Relaxed structures: P-3m1 ZrSe2(0001) on R-3 CrGeTe3(0001)

3 cells of ZrSe2(0001) on 1 of CrGeTe3(0001), with [01-10] along [2-1-10]; the film is strained by +4.6% and +4.6% in the plane and −2.7% along its normal. The learned potential PET-MAD placed the film on the substrate, for up to three pairs of terminations. DFT then relaxed up to 6 Å on each side of the interface, with the rest of the substrate held and the rest of the film rigid, and the same atoms of each slab alone.

The interface (8 Cr, 8 Ge, 24 Se, 24 Te and 12 Zr atoms), relaxed in r2SCAN+rVV10:
76
Lattice="6.8752 0 0 3.4376 5.9541 0 0 0 61.44" pbc="T T F"
Te 2.152 0.202 6.52
Te 5.625 1.763 6.52
Te 2.536 3.99 6.52
Ge 6.875 3.969 7.055
Cr 3.438 1.985 8.224
Cr 0 0 8.268
Ge 6.875 3.969 9.438
Te 4.688 0.222 9.972
Te 1.286 1.783 9.972
Te 4.339 3.949 9.972
Te 5.974 2.005 13.451
Te 9.027 4.171 13.451
Te 5.625 5.732 13.451
Ge 3.438 1.985 13.986
Cr 0 0 15.155
Cr 6.875 3.969 15.199
Ge 3.438 1.985 16.369
Te 7.777 1.964 16.903
Te 4.688 4.191 16.903
Te 8.161 5.753 16.903
Te 2.536 0.02 20.382
Te 5.59 2.186 20.382
Te 2.187 3.748 20.382
Ge 0 0 20.917
Cr 3.438 1.985 22.13
Cr 6.875 3.969 22.086
Ge 0 0 23.299
Te 8.126 2.207 23.834
Te 4.723 3.768 23.834
Te 7.777 5.934 23.834
Te 2.158 0.204 27.311
Te 5.62 1.766 27.311
Te 2.536 3.984 27.311
Ge 6.875 3.97 27.84
Cr 0 0 29.047
Cr 3.438 1.985 29.025
Ge 6.876 3.97 30.218
Te 4.695 0.212 30.757
Te 1.275 1.783 30.757
Te 4.345 3.959 30.756
Se 2.311 0 33.971
Se 5.749 2.001 33.971
Se 2.298 3.978 33.972
Zr 0.015 0.007 35.452
Zr 3.453 1.992 35.451
Zr 6.891 3.976 35.469
Se 4.602 0.015 36.938
Se 1.166 1.987 36.938
Se 4.593 3.978 36.938
Se 2.313 0.011 39.972
Se 5.751 1.996 39.972
Se 2.313 3.98 39.972
Zr 0.025 0.014 41.463
Zr 3.463 1.999 41.463
Zr 6.9 3.983 41.463
Se 4.605 0.014 42.952
Se 1.167 1.998 42.952
Se 4.605 3.983 42.952
Se 2.313 0.011 45.996
Se 5.751 1.996 45.996
Se 2.313 3.98 45.996
Zr 0.025 0.014 47.487
Zr 3.463 1.999 47.487
Zr 6.9 3.983 47.487
Se 4.605 0.014 48.976
Se 1.167 1.998 48.976
Se 4.605 3.983 48.976
Se 2.312 0.019 51.989
Se 5.749 2.003 51.989
Se 2.312 3.988 51.989
Zr 0.022 0.011 53.468
Zr 3.459 1.996 53.468
Zr 6.897 3.981 53.468
Se 4.603 0.018 54.947
Se 1.165 2.003 54.947
Se 4.603 3.987 54.947

The strained slab of P-3m1 ZrSe2(0001) alone (24 Se and 12 Zr atoms), relaxed in r2SCAN+rVV10:
36
Lattice="6.8752 0 0 3.4376 5.9541 0 0 0 34.56" pbc="T T F"
Se 2.312 0.021 6.806
Se 5.751 2.007 6.807
Se 2.312 3.991 6.807
Zr 0.016 0.018 8.284
Zr 3.456 2.001 8.284
Zr 6.893 3.987 8.29
Se 4.607 0.025 9.763
Se 1.169 2.007 9.763
Se 4.605 3.993 9.763
Se 2.315 0.012 12.778
Se 5.753 1.996 12.778
Se 2.315 3.981 12.778
Zr 0.027 0.015 14.269
Zr 3.464 1.999 14.269
Zr 6.902 3.984 14.269
Se 4.607 0.014 15.758
Se 1.169 1.999 15.758
Se 4.607 3.984 15.758
Se 2.315 0.012 18.802
Se 5.753 1.996 18.802
Se 2.315 3.981 18.802
Zr 0.027 0.015 20.294
Zr 3.464 1.999 20.294
Zr 6.902 3.984 20.294
Se 4.607 0.014 21.782
Se 1.169 1.999 21.782
Se 4.607 3.984 21.782
Se 2.313 0.019 24.796
Se 5.751 2.004 24.796
Se 2.313 3.989 24.796
Zr 0.023 0.012 26.274
Zr 3.461 1.997 26.274
Zr 6.899 3.981 26.274
Se 4.605 0.019 27.753
Se 1.167 2.003 27.753
Se 4.605 3.988 27.753
